Relaxed structures: P4/nmm LaOCl(001) on P4/nmm PrOI(001)

1 cell of LaOCl(001) on 1 of PrOI(001), with [010] along [100]; the film is strained by +0.1% and +0.1% in the plane and +0.1% along its normal. The learned potential PET-MAD placed the film on the substrate, for up to three pairs of terminations. DFT then relaxed up to 6 Å on each side of the interface, with the rest of the substrate held and the rest of the film rigid, and the same atoms of each slab alone.

The interface (6 Cl, 4 I, 6 La, 10 O and 4 Pr atoms), relaxed in r2SCAN+rVV10:
30
Lattice="4.1046 0 0 0 4.1046 0 0 0 50.4" pbc="T T F"
I 2.054 4.103 6.765
Pr 0.004 2.047 8.702
O 2.055 2.049 9.909
O 0.004 4.103 9.91
Pr 2.052 0 11.127
I 0 2.052 13.006
I 2.052 0 16.128
Pr 0 2.052 18.006
O 0 0 19.188
O 2.053 2.052 19.188
Pr 2.052 4.104 20.372
I 0.001 2.05 22.205
Cl 2.054 4.099 24.637
La 0.002 2.045 25.997
O 2.054 2.045 27.207
O 0.002 4.097 27.207
La 2.054 4.097 28.416
Cl 0.002 2.044 29.748
Cl 2.054 4.096 31.552
La 0.002 2.043 32.885
O 2.054 2.044 34.096
O 0.002 4.095 34.098
La 2.054 4.096 35.308
Cl 0.002 2.044 36.642
Cl 2.054 4.096 38.446
La 0.005 2.044 39.797
O 2.06 2.043 41.002
O 0.007 4.096 41.003
La 2.056 4.095 42.213
Cl 0.003 2.044 43.626

The strained slab of P4/nmm LaOCl(001) alone (6 Cl, 6 La and 6 O atoms), relaxed in r2SCAN+rVV10:
18
Lattice="4.1046 0 0 0 4.1046 0 0 0 33.6" pbc="T T F"
Cl 2.052 4.091 7.296
La 0.001 2.038 8.696
O 2.054 2.038 9.906
O 0.002 4.091 9.906
La 2.054 4.091 11.116
Cl 0.001 2.038 12.452
Cl 2.053 4.089 14.256
La 0.001 2.037 15.59
O 2.053 2.038 16.8
O 0.001 4.089 16.802
La 2.054 4.09 18.013
Cl 0.001 2.038 19.346
Cl 2.053 4.089 21.15
La 0.004 2.037 22.501
O 2.059 2.037 23.707
O 0.006 4.089 23.708
La 2.055 4.089 24.918
Cl 0.002 2.038 26.33
